Relaxed structures from a DFT study of the reaction HfCp(NMe2)3 → Hf(C5H5)(NMe2)2* + NMe2* (dissociative adsorption) on bare TiN(100)

They can include metastable forms and reference structures, such as a clean host or a free molecule. Learned potentials proposed many of the starting structures, and made any amorphous part.

A slab (C11H23HfN55Ti52), relaxed in r2SCAN+rVV10 with the first 52 atoms held:
142
Lattice="10.77 0 0 0 10.77 0 0 0 25" pbc="T T F"
N 0 0 6
Ti 2.071 0.414 6
N 4.142 0.828 6
Ti 6.213 1.243 6
N 8.285 1.657 6
Ti 10.356 2.071 6
N 1.657 2.485 6
Ti 3.728 2.9 6
N 5.799 3.314 6
Ti 7.87 3.728 6
N 9.941 4.142 6
Ti 1.243 4.557 6
N 3.314 4.971 6
Ti 5.385 5.385 6
N 7.456 5.799 6
Ti 9.527 6.213 6
N 0.828 6.628 6
Ti 2.9 7.042 6
N 4.971 7.456 6
Ti 7.042 7.87 6
N 9.113 8.285 6
Ti 0.414 8.699 6
N 2.485 9.113 6
Ti 4.557 9.527 6
N 6.628 9.941 6
Ti 8.699 10.356 6
Ti 0 0 8.112
N 2.071 0.414 8.112
Ti 4.142 0.828 8.112
N 6.213 1.243 8.112
Ti 8.285 1.657 8.112
N 10.356 2.071 8.112
Ti 1.657 2.485 8.112
N 3.728 2.9 8.112
Ti 5.799 3.314 8.112
N 7.87 3.728 8.112
Ti 9.941 4.142 8.112
N 1.243 4.557 8.112
Ti 3.314 4.971 8.112
N 5.385 5.385 8.112
Ti 7.456 5.799 8.112
N 9.527 6.213 8.112
Ti 0.828 6.628 8.112
N 2.9 7.042 8.112
Ti 4.971 7.456 8.112
N 7.042 7.87 8.112
Ti 9.113 8.285 8.112
N 0.414 8.699 8.112
Ti 2.485 9.113 8.112
N 4.557 9.527 8.112
Ti 6.628 9.941 8.112
N 8.699 10.356 8.112
N 10.766 0.001 10.228
Ti 2.067 0.446 10.223
N 4.14 0.835 10.235
Ti 6.205 1.25 10.216
N 8.281 1.666 10.236
Ti 10.367 2.088 10.225
N 1.651 2.487 10.249
N 5.793 3.315 10.242
Ti 7.867 3.765 10.228
N 3.322 4.97 10.247
Ti 5.393 5.384 10.235
Ti 9.511 6.203 10.225
Ti 2.904 7.009 10.218
N 4.969 7.455 10.227
Ti 7.05 7.838 10.22
N 9.112 8.283 10.231
Ti 0.413 8.689 10.225
N 2.485 9.114 10.232
Ti 4.56 9.523 10.218
N 6.626 9.937 10.233
Ti 8.691 10.355 10.217
Ti 3.696 2.923 10.259
N 9.949 4.146 10.263
N 7.455 5.799 10.262
N 0.83 6.616 10.263
Ti 1.26 4.542 10.4
Ti 4.159 0.821 12.226
Ti 8.275 1.635 12.218
Ti 5.82 3.307 12.228
Ti 4.971 7.477 12.219
Ti 9.099 8.29 12.219
Ti 2.492 9.127 12.21
Ti 6.622 9.953 12.221
Ti 10.746 10.745 12.217
N 2.068 0.38 12.34
N 10.331 2.057 12.334
Ti 9.869 4.145 12.266
N 5.405 5.391 12.319
N 9.527 6.232 12.341
Ti 0.829 6.702 12.268
N 2.9 7.063 12.333
N 7.035 7.891 12.347
N 6.213 1.242 12.391
Ti 1.639 2.4 12.367
N 3.749 2.884 12.405
N 7.869 3.728 12.406
Ti 3.373 4.984 12.354
N 0.409 8.702 12.404
N 4.553 9.532 12.394
N 8.688 10.357 12.392
N 1.237 4.554 12.538
Ti 7.428 5.838 12.557
Hf 1.538 4.397 14.623
N 3.486 5.219 14.621
N 7.409 5.992 14.56
H 5.085 6.603 14.588
H 3.439 7.319 14.646
H 0.188 0.512 14.727
H 3.558 1.636 14.742
N 1.504 2.178 14.652
H 7.982 8.017 14.68
H 10.16 2.093 14.816
H 9.31 5.274 14.755
H 0.27 7.299 14.788
H 2.419 0.289 14.866
H 6.88 3.997 14.935
H 4.746 3.523 15.022
C 4.067 6.503 14.999
C 0.277 1.542 15.125
C 2.593 1.333 15.155
C 7.648 7.196 15.32
C 10.203 5.299 15.37
C 0.351 6.395 15.383
C 3.967 4.145 15.475
C 7.077 4.928 15.472
H 3.157 3.426 15.73
H 6.737 7.548 15.838
H 6.202 5.178 16.086
H 4.165 6.587 16.09
H 8.41 7.042 16.101
H 0.28 1.441 16.221
H 7.889 4.73 16.192
H 2.663 1.365 16.254
C 10.579 4.419 16.415
H 4.307 4.515 16.445
C 1.284 6.164 16.423
H 10.078 3.501 16.676
H 2.101 6.814 16.692
C 0.955 4.945 17.054
H 1.488 4.492 17.879

A slab (C11H23HfN55Ti52), relaxed in r2SCAN+rVV10 with the first 52 atoms held:
142
Lattice="10.77 0 0 0 10.77 0 0 0 25" pbc="T T F"
N 0 0 6
Ti 2.071 0.414 6
N 4.142 0.828 6
Ti 6.214 1.243 6
N 8.285 1.657 6
Ti 10.356 2.071 6
N 1.657 2.485 6
Ti 3.728 2.9 6
N 5.799 3.314 6
Ti 7.87 3.728 6
N 9.942 4.142 6
Ti 1.243 4.557 6
N 3.314 4.971 6
Ti 5.385 5.385 6
N 7.456 5.799 6
Ti 9.527 6.214 6
N 0.828 6.628 6
Ti 2.9 7.042 6
N 4.971 7.456 6
Ti 7.042 7.87 6
N 9.113 8.285 6
Ti 0.414 8.699 6
N 2.485 9.113 6
Ti 4.557 9.527 6
N 6.628 9.942 6
Ti 8.699 10.356 6
Ti 0 0 8.112
N 2.071 0.414 8.112
Ti 4.142 0.828 8.112
N 6.214 1.243 8.112
Ti 8.285 1.657 8.112
N 10.356 2.071 8.112
Ti 1.657 2.485 8.112
N 3.728 2.9 8.112
Ti 5.799 3.314 8.112
N 7.87 3.728 8.112
Ti 9.942 4.142 8.112
N 1.243 4.557 8.112
Ti 3.314 4.971 8.112
N 5.385 5.385 8.112
Ti 7.456 5.799 8.112
N 9.527 6.214 8.112
Ti 0.828 6.628 8.112
N 2.9 7.042 8.112
Ti 4.971 7.456 8.112
N 7.042 7.87 8.112
Ti 9.113 8.285 8.112
N 0.414 8.699 8.112
Ti 2.485 9.113 8.112
N 4.557 9.527 8.112
Ti 6.628 9.942 8.112
N 8.699 10.356 8.112
Ti 2.077 0.392 10.231
N 4.143 0.824 10.236
Ti 6.205 1.263 10.214
N 8.28 1.655 10.232
Ti 10.347 2.073 10.214
N 1.663 2.482 10.236
Ti 3.762 2.909 10.229
Ti 7.829 3.72 10.222
N 9.935 4.14 10.233
Ti 1.258 4.568 10.218
Ti 5.374 5.376 10.24
N 7.452 5.796 10.232
Ti 9.53 6.209 10.221
N 4.971 7.451 10.25
Ti 7.008 7.859 10.223
N 9.11 8.282 10.232
Ti 0.444 8.695 10.219
Ti 4.536 9.507 10.25
N 6.62 9.945 10.236
Ti 8.699 10.356 10.219
N 0 10.768 10.228
N 5.797 3.313 10.262
N 3.315 4.98 10.261
N 0.84 6.63 10.255
N 2.486 9.114 10.254
Ti 2.92 7.062 10.403
Ti 10.744 0.008 12.219
Ti 4.15 0.841 12.224
Ti 8.287 1.651 12.226
Ti 1.629 2.471 12.213
Ti 9.942 4.123 12.216
Ti 7.472 5.79 12.224
Ti 9.103 8.291 12.212
Ti 6.647 9.95 12.22
N 6.221 1.224 12.338
Ti 3.327 4.897 12.272
N 5.4 5.377 12.335
Ti 0.756 6.602 12.257
N 7.079 7.877 12.342
N 0.39 8.698 12.328
N 2.052 0.44 12.367
N 10.347 2.07 12.388
N 3.722 2.894 12.383
N 7.879 3.724 12.358
N 1.23 4.538 12.367
N 9.527 6.206 12.408
Ti 5.045 7.484 12.361
Ti 2.441 9.168 12.38
N 4.566 9.553 12.387
N 8.697 10.353 12.393
Ti 5.829 3.303 12.537
N 2.902 7.038 12.53
N 5.915 3.142 14.543
H 2.592 4.072 14.649
Hf 3.111 7.23 14.616
N 5.265 7.477 14.634
H 4.093 2.129 14.725
H 7.146 6.529 14.693
N 2.198 9.199 14.679
H 5.45 9.591 14.697
H 0.374 10.277 14.742
H 5.756 5.41 14.771
H 0.19 8.513 14.815
H 7.787 4.045 14.879
H 0.4 5.627 14.946
H 6.954 8.698 14.925
H 3.916 10.418 14.859
H 2.389 0.478 15.113
C 6.122 6.383 15.091
C 0.817 9.343 15.137
H 5.523 1.167 15.191
C 5.074 2.182 15.204
C 5.878 8.704 15.154
H 7.74 2.317 15.26
C 7.149 3.258 15.282
C 2.501 4.926 15.307
C 2.929 10.309 15.294
C 1.337 5.741 15.475
H 6.226 6.389 16.187
H 5.778 8.787 16.247
H 0.774 9.429 16.232
H 4.909 2.431 16.267
H 6.964 3.474 16.348
C 3.451 5.327 16.274
H 4.43 4.891 16.393
H 3.034 10.189 16.383
C 1.599 6.638 16.541
H 0.914 7.375 16.927
C 2.905 6.389 17.026
H 3.396 6.92 17.829
